Relaxed structures from a DFT study of an N vacancy near the interface of Si3N4 on the polar faces of GaN

They can include metastable forms and reference structures, such as a clean host or a free molecule. Learned potentials proposed many of the starting structures, and made any amorphous part.

A periodic cell (Ga150H42N291Si100, charge +1), relaxed in HSE06:
583
Lattice="11.0371 11.4701 0 -11.9201 11.4701 0 -0.2932 -0.2245 23.9293" pbc="T T T"
H -4.232 10.303 0.021
H 7.247 10.267 0.038
N -1.758 12.702 0.444
N 9.72 12.702 0.446
N 0.032 6.631 0.539
N -0.412 18.1 0.539
N -2.294 4.406 0.683
N -2.735 15.876 0.684
N 0.764 3.568 0.834
N -0.938 9.636 0.79
N -7.173 11.088 0.775
N 4.305 11.083 0.785
N -4.925 13.438 0.821
N 6.555 13.437 0.819
N -8.081 14.185 0.837
N 3.399 14.185 0.837
N 0.321 15.037 0.833
N -5.79 16.457 0.768
N 5.691 16.452 0.76
N 1.725 20.329 0.836
N -1.382 21.107 0.791
N 3.063 5.78 0.92
N -3.173 7.359 0.926
N -6.214 8.079 0.897
N 5.269 8.081 0.92
N 2.175 8.86 0.854
N -10.234 11.904 0.863
N 1.245 11.903 0.866
N 2.615 17.247 0.886
N -3.618 18.834 0.943
N -4.06 10.403 1.009
N 7.417 10.394 1.025
Ga -3.178 13.969 1.248
Ga 8.301 13.972 1.248
Ga -1.345 7.84 1.347
Ga -2.247 10.973 1.315
Ga 9.233 10.973 1.315
Ga -1.782 19.31 1.348
Ga 0.404 1.682 1.358
Ga -0.527 4.876 1.411
Ga 4.762 6.267 1.426
Ga 1.775 7.032 1.367
Ga 0.84 10.184 1.394
Ga -5.39 11.74 1.446
Ga 6.09 11.742 1.442
Ga -0.039 13.154 1.357
Ga -6.23 14.644 1.405
Ga 5.25 14.647 1.405
Ga -0.966 16.346 1.411
Ga 4.313 17.733 1.413
Ga 1.339 18.501 1.364
Ga 0.401 21.653 1.392
Ga 2.581 4.076 1.466
Ga -3.633 5.563 1.453
Ga -7.561 9.338 1.492
Ga 3.924 9.338 1.512
Ga -8.542 12.37 1.45
Ga 2.936 12.375 1.45
Ga 2.141 15.553 1.463
Ga -4.07 17.03 1.452
Ga -4.48 8.615 1.558
Ga 6.996 8.612 1.588
N 0.354 1.744 3.338
N -0.511 4.834 3.335
N -1.374 7.847 3.312
N -2.258 10.938 3.298
N 9.219 10.938 3.301
N -0.087 13.213 3.338
N -3.121 13.976 3.27
N 8.357 13.977 3.27
N -0.953 16.304 3.335
N -1.816 19.318 3.315
N 2.569 4 3.412
N -3.603 5.551 3.376
N 4.82 6.334 3.426
N 1.686 7.092 3.357
N -7.57 9.365 3.412
N 0.816 10.123 3.369
N -5.387 11.666 3.402
N 6.093 11.667 3.402
N -8.443 12.419 3.404
N 3.036 12.417 3.406
N -6.268 14.736 3.37
N 5.212 14.733 3.368
N 2.128 15.47 3.407
N -4.044 17.019 3.378
N 4.374 17.788 3.385
N 1.248 18.561 3.353
N 0.372 21.593 3.367
N -4.476 8.614 3.462
N 6.992 8.611 3.507
N 3.921 9.356 3.45
Ga -4.906 13.465 3.95
Ga 6.573 13.473 3.95
Ga 0.799 3.51 3.995
Ga -2.269 4.271 3.978
Ga 3.014 5.805 3.966
Ga -0.06 6.601 4.015
Ga -3.13 7.336 4.014
Ga 2.113 8.859 4.018
Ga -0.952 9.646 3.974
Ga -4.023 10.427 4.005
Ga 7.46 10.441 4.003
Ga -10.237 11.922 3.981
Ga 1.24 11.925 3.98
Ga -1.828 12.706 3.99
Ga 9.65 12.711 3.989
Ga -8.019 14.202 4.026
Ga 3.461 14.208 4.024
Ga 0.362 14.98 3.995
Ga -2.704 15.734 3.977
Ga -5.81 16.495 4.014
Ga 5.661 16.503 4.018
Ga 2.583 17.277 3.975
Ga -0.491 18.07 4.014
Ga -3.56 18.796 4.013
Ga 1.681 20.332 4.021
Ga -1.388 21.118 3.976
Ga -6.25 8.084 4.056
Ga 5.231 8.085 4.116
Ga -7.134 11.157 4.055
Ga 4.349 11.169 4.051
N -2.264 4.275 5.931
N 3.023 5.816 5.94
N -0.946 9.644 5.936
N -4.912 13.461 5.926
N 6.566 13.456 5.926
N -2.705 15.745 5.931
N 2.579 17.274 5.944
N -1.396 21.116 5.937
N -1.389 1.222 5.955
N 0.808 3.513 5.952
N -0.066 6.582 5.962
N -3.136 7.344 5.956
N -6.252 8.095 5.991
N -9.35 8.874 5.97
N 2.141 8.866 5.969
N -4.023 10.414 5.958
N 7.445 10.412 5.957
N 4.353 11.15 5.997
N -7.135 11.159 5.999
N -10.233 11.928 5.958
N 1.249 11.924 5.958
N -1.826 12.692 5.955
N -8.017 14.215 5.978
N 3.463 14.208 5.976
N 0.368 14.979 5.952
N -5.801 16.513 5.959
N 5.673 16.502 5.96
N -0.513 18.052 5.962
N -3.589 18.81 5.956
Ga 0.38 1.73 6.622
Ga -2.716 2.496 6.585
Ga 2.572 4.013 6.6
Ga -0.503 4.788 6.592
Ga -3.596 5.554 6.564
Ga 4.77 6.247 6.599
Ga 1.702 7.081 6.598
Ga -1.38 7.876 6.603
Ga -4.476 8.625 6.577
Ga 7.043 8.637 6.573
Ga -7.584 9.37 6.612
Ga 3.865 9.401 6.613
Ga -10.667 10.151 6.619
Ga 0.801 10.157 6.622
Ga -2.263 10.91 6.611
Ga 9.225 10.914 6.614
Ga -5.36 11.677 6.597
Ga 6.122 11.691 6.604
Ga -8.474 12.431 6.621
Ga 2.998 12.442 6.623
Ga -0.063 13.202 6.621
Ga -3.155 13.959 6.584
Ga -6.247 14.701 6.593
Ga 5.233 14.717 6.591
Ga 2.136 15.494 6.597
Ga -0.938 16.256 6.591
Ga -4.027 17.014 6.57
Ga 4.341 17.77 6.598
Ga 1.272 18.554 6.593
Ga -1.807 19.349 6.605
N -2.721 2.496 8.536
N -0.487 4.789 8.542
N -3.599 5.564 8.5
N -6.692 6.287 8.545
N 4.791 6.299 8.521
N 1.715 7.086 8.534
N -4.483 8.627 8.52
N 6.982 8.621 8.496
N 3.903 9.346 8.529
N -3.162 13.966 8.536
N -6.254 14.71 8.54
N 5.225 14.706 8.541
N -0.929 16.259 8.541
N -4.039 17.032 8.5
N 1.273 18.556 8.534
N -1.816 19.373 8.549
N 0.388 1.727 8.593
N 2.579 4.021 8.554
N -1.37 7.903 8.551
N -7.588 9.356 8.55
N -10.665 10.146 8.589
N 0.82 10.144 8.587
N -2.263 10.907 8.57
N 9.211 10.905 8.57
N -5.372 11.665 8.559
N 6.107 11.665 8.558
N -8.474 12.436 8.575
N 3.007 12.431 8.573
N -0.052 13.196 8.593
N 2.136 15.486 8.555
Ga -2.275 4.301 9.13
Ga -0.061 6.598 9.142
Ga -3.147 7.353 9.123
Ga -6.245 8.08 9.141
Ga -2.71 15.765 9.131
Ga -0.494 18.068 9.141
Ga -3.583 18.816 9.12
Ga -1.393 1.229 9.195
Ga 0.831 3.513 9.241
Ga -5.352 5.017 9.158
Ga 3.005 5.798 9.2
Ga 5.234 8.079 9.15
Ga -9.345 8.857 9.222
Ga 2.127 8.853 9.222
Ga -4.036 10.396 9.19
Ga 7.442 10.403 9.19
Ga -7.159 11.139 9.177
Ga 4.324 11.145 9.177
Ga -1.834 12.695 9.194
Ga -4.926 13.446 9.189
Ga 6.552 13.454 9.191
Ga -8.023 14.217 9.217
Ga 3.457 14.221 9.216
Ga 0.394 14.983 9.241
Ga -5.785 16.481 9.158
Ga 2.572 17.269 9.2
Ga -0.935 9.677 9.287
Ga -10.214 11.91 9.281
Ga 1.264 11.911 9.281
Ga -1.373 21.148 9.289
N -3.135 7.374 11.036
N -3.581 18.847 11.03
N -1.417 1.239 11.132
N -2.279 4.337 11.052
N -5.337 4.979 11.108
N 3.009 5.802 11.14
N -0.059 6.631 11.058
N -6.233 8.042 11.077
N 5.246 8.042 11.074
N -7.198 11.088 11.112
N 4.282 11.082 11.106
N -1.857 12.711 11.133
N -2.722 15.808 11.052
N -5.78 16.454 11.102
N 2.563 17.27 11.144
N -0.504 18.102 11.058
N 0.831 3.527 11.233
N -9.334 8.83 11.177
N 2.15 8.83 11.173
N -4.049 10.392 11.159
N 7.427 10.389 11.153
N -4.927 13.431 11.154
N 6.551 13.429 11.155
N -8.024 14.225 11.168
N 3.455 14.222 11.168
N 0.388 14.996 11.234
N -0.924 9.738 11.316
N -10.204 11.893 11.257
N 1.275 11.892 11.254
N -1.369 21.209 11.316
Ga -2.704 2.562 11.699
Ga -0.518 4.864 11.655
Ga -3.607 5.619 11.717
Ga -6.681 6.246 11.709
Ga 4.798 6.245 11.713
Ga -1.39 7.893 11.735
Ga -4.481 8.582 11.706
Ga 6.998 8.583 11.71
Ga -7.548 9.276 11.749
Ga -5.444 11.625 11.719
Ga 6.035 11.626 11.719
Ga -3.146 14.031 11.699
Ga -0.958 16.334 11.655
Ga -4.047 17.09 11.716
Ga -1.83 19.363 11.734
Ga 0.354 1.709 11.844
Ga 1.673 7.049 11.818
Ga 3.931 9.277 11.756
Ga -0.088 13.18 11.844
Ga -6.255 14.683 11.777
Ga 5.224 14.684 11.777
Ga 1.232 18.519 11.818
Ga 2.606 4.048 11.924
Ga -2.352 10.999 11.867
Ga 9.128 10.999 11.868
Ga -8.431 12.427 11.86
Ga 3.045 12.428 11.858
Ga 2.164 15.52 11.924
Ga -10.548 10.101 12.009
Ga 0.928 10.102 12.008
H 0.213 1.517 13.386
H -8.187 12.58 13.442
H 3.288 12.567 13.438
H -0.224 12.983 13.386
N -2.531 2.946 13.549
N -2.973 14.417 13.549
N -0.68 5.192 13.586
N -3.393 5.767 13.631
N -6.462 6.087 13.603
N 5.017 6.089 13.603
N -1.486 7.809 13.629
N -4.498 8.268 13.594
N 6.981 8.268 13.594
N -5.812 11.482 13.552
N 5.667 11.48 13.551
N -1.123 16.663 13.586
N -3.835 17.237 13.628
N -1.929 19.278 13.628
N 1.397 7.127 13.737
N -7.423 8.669 13.741
N 4.057 8.67 13.739
N 0.954 18.598 13.739
N 2.95 4.274 13.799
N 2.508 15.742 13.801
N -2.893 11.466 13.937
N 8.586 11.463 13.935
N -6.343 14.596 13.87
N 5.135 14.592 13.872
H -0.015 4.529 14.01
N -9.914 9.81 13.958
N 1.565 9.81 13.957
H -0.457 16 14.011
Si -2.322 4.567 14.079
H -7.215 9.601 14.126
H 4.264 9.602 14.128
H -5.373 14.849 14.09
H 6.104 14.847 14.09
Si -2.763 16.037 14.078
Si -3.08 7.407 14.151
Si -5.985 7.597 14.195
Si 5.494 7.597 14.197
Si -3.522 18.877 14.153
Si -0.222 6.83 14.265
Si -0.663 18.3 14.266
Si -7.368 16.107 14.362
Si 4.11 16.108 14.362
H 0.458 2.651 14.466
Si 2.38 8.333 14.482
H -2.156 10.972 14.489
H 9.324 10.97 14.487
H 0.015 14.122 14.467
Si 1.939 19.803 14.482
Si -4.517 11.178 14.623
Si 6.963 11.176 14.623
Si -6.308 12.804 14.589
Si 5.174 12.804 14.591
Si -3.077 13.184 14.714
Si 8.404 13.183 14.714
N 0.558 3.396 15.157
N 0.115 14.866 15.158
Si 2.179 3.908 15.273
Si -10.579 10.593 15.255
Si 0.899 10.594 15.254
N -4.656 12.842 15.288
N 6.825 12.84 15.288
Si 1.736 15.377 15.274
N -10.393 12.27 15.51
N 1.086 12.27 15.509
N -2.269 4.318 15.744
N -0.802 10.644 15.676
N -2.712 15.79 15.743
N -1.243 22.114 15.677
N -8.55 14.209 15.846
N 2.928 14.208 15.848
N -1.37 1.833 15.906
N -5.786 7.643 15.904
N 5.692 7.643 15.905
N -3.012 7.85 15.856
N -4.889 10.17 15.926
N 6.59 10.169 15.926
N -7.258 11.935 15.904
N 4.222 11.934 15.902
N -1.813 13.304 15.907
N -3.455 19.319 15.858
N -0.391 6.78 16.013
N -0.835 18.25 16.014
N -7.218 16.297 16.091
N 4.26 16.296 16.092
Si -0.859 3.456 16.173
N -8.673 8.037 16.17
N 2.806 8.038 16.169
Si -1.303 14.927 16.173
Si -0.093 0.8 16.283
Si -0.535 12.271 16.282
Si -8.894 12.647 16.28
Si 2.584 12.646 16.28
H -2.433 5.103 16.358
N 1.95 5.251 16.403
Si -4.442 8.583 16.437
Si 7.036 8.583 16.44
H -2.875 16.575 16.358
N 1.507 16.72 16.405
Si -1.674 7.577 16.897
Si -7.102 7.924 16.9
Si 4.376 7.925 16.901
N -10.19 10.021 16.893
N 1.289 10.021 16.892
Si -6.205 10.862 16.918
Si 5.274 10.863 16.919
Si -2.116 19.046 16.899
Si -7.387 14.806 16.986
Si 4.091 14.806 16.986
H -5.506 13.517 17.069
H 5.972 13.515 17.071
Si 3.443 5.39 17.206
Si 0.492 5.746 17.154
Si 3.001 16.859 17.207
Si 0.049 17.217 17.156
Si -0.363 10.193 17.296
Si -0.804 21.662 17.297
N -7.233 9.574 17.521
N 4.245 9.574 17.521
N -0.408 4.21 17.614
Si -8.966 9.16 17.597
Si 2.512 9.161 17.598
N -0.853 15.681 17.614
N -6.233 13.82 17.721
N 5.244 13.818 17.721
H -4.667 6.046 17.844
H -5.11 17.517 17.848
N -1.176 8.909 17.934
N -9.327 12.824 17.926
N 2.153 12.822 17.926
N -1.619 20.379 17.935
N -0.142 0.309 18.002
N -0.583 11.779 18.002
N -2.077 6.426 18.09
N 4.062 6.696 18.102
N -2.52 17.897 18.093
N 3.621 18.165 18.102
N 3.499 4 18.205
N -4.395 8.765 18.151
N 7.082 8.765 18.154
N -5.075 11.586 18.174
N 6.401 11.585 18.176
N 3.058 15.469 18.206
H -9.869 12.081 18.338
H 1.614 12.077 18.339
N 0.604 6.744 18.586
N 0.16 18.215 18.587
H -3.179 13.61 18.681
H 8.299 13.611 18.685
Si -3.547 5.988 18.798
Si -3.99 17.459 18.802
Si -4.11 10.357 18.876
Si 7.367 10.358 18.88
Si -9.243 14.195 18.941
Si 2.237 14.193 18.941
N -1.823 2.205 19.12
Si -1.413 3.887 19.051
N -2.266 13.676 19.12
Si -1.856 15.358 19.053
Si -6.017 12.743 19.153
Si 5.458 12.742 19.155
N -3.12 4.423 19.341
N -9.367 8.843 19.331
N 2.112 8.843 19.332
N -3.562 15.895 19.345
Si -1.11 0.68 19.418
Si -0.909 6.51 19.374
Si -1.552 12.151 19.418
Si -1.352 17.981 19.378
N -2.499 10.67 19.495
N 8.978 10.67 19.497
Si -1.369 9.294 19.634
Si -1.811 20.764 19.635
Si -4.975 8.121 19.715
Si 6.503 8.121 19.718
Si 4.276 6.274 19.823
Si 3.836 17.744 19.822
Si 1.604 7.262 19.934
Si 1.163 18.732 19.934
N 1.305 3.027 19.969
N -6.938 11.399 19.954
N 4.54 11.394 19.96
N 0.866 14.497 19.97
N -0.544 4.975 20.077
N -8.101 13.758 20.123
N 3.382 13.753 20.121
N -0.986 16.445 20.078
N -3.979 6.856 20.248
N -6.493 16.371 20.183
N 4.987 16.369 20.179
N 2.565 5.858 20.27
N -1.581 7.771 20.316
N -6.581 7.921 20.268
N 4.896 7.922 20.27
N -4.836 9.749 20.315
N 6.643 9.748 20.32
N 2.123 17.328 20.269
N -4.422 18.327 20.252
N -2.026 19.242 20.319
Si -4.366 4.042 20.437
N -5.52 13.947 20.366
N 5.96 13.945 20.365
Si -4.809 15.514 20.44
N -9.778 11.786 20.504
N 1.702 11.785 20.507
Si 1.129 4.656 20.611
N -0.025 9.887 20.583
Si -9.757 10.06 20.572
Si 1.72 10.059 20.574
Si 0.689 16.126 20.611
N -0.465 21.357 20.583
Si -6.693 9.735 20.798
Si 4.784 9.733 20.803
Si -8.144 12.196 20.8
Si 3.335 12.194 20.804
Si -7.022 14.83 20.759
Si 4.458 14.829 20.757
N -0.485 0.931 21.138
Si 1.135 1.597 21.052
H -0.382 10.698 21.1
N -0.926 12.403 21.137
Si 0.693 13.067 21.052
H -0.823 22.168 21.1
Si -2.785 7.37 21.466
N 0.697 7.36 21.548
H 0.151 8.219 21.496
Si -3.229 18.839 21.471
N 0.254 18.829 21.547
H -0.291 19.689 21.496
N -8.335 9.885 21.666
N 3.141 9.88 21.672
Si -4.213 10.087 21.912
Si 7.263 10.086 21.918
N -4.113 4.297 22.174
N -3.547 11.744 22.151
N 7.932 11.742 22.157
N -4.558 15.771 22.179
N 0.778 4.827 22.323
N -3.277 8.737 22.323
N 8.196 8.734 22.332
N 0.334 16.297 22.322
N -1.932 6.023 22.361
N -5.944 10.143 22.399
N 5.532 10.139 22.406
N -7.402 15.099 22.418
N 4.078 15.097 22.415
N -2.376 17.493 22.363
Si -1.668 1.253 22.501
N 1.677 2.298 22.539
N -1.355 3.028 22.527
H -4.351 12.29 22.473
H 7.127 12.289 22.478
N -7.844 12.404 22.476
N 3.633 12.4 22.482
Si -2.111 12.724 22.5
N 1.235 13.767 22.539
N -1.799 14.499 22.526
H -5.982 6.117 22.565
H 5.485 6.118 22.571
Si -0.167 6.231 22.638
Si -0.609 17.701 22.639
Si -2.507 4.393 22.835
Si -2.95 15.863 22.836
Si -6.135 16.19 22.94
Si 5.347 16.187 22.936
Si 0.381 3.349 23.039
Si -7.422 10.823 22.952
Si 4.053 10.819 22.957
Si -8.493 13.87 23.043
Si 2.987 13.871 23.044
Si -0.061 14.819 23.039
H -1.3 9.396 23.7
H 1.488 20.106 23.746
H -1.743 20.866 23.701
H -3.515 7.294 23.846
H -6.47 7.909 23.809
H 5.021 7.916 23.832
H 1.948 8.642 23.763
H -3.969 18.785 23.865
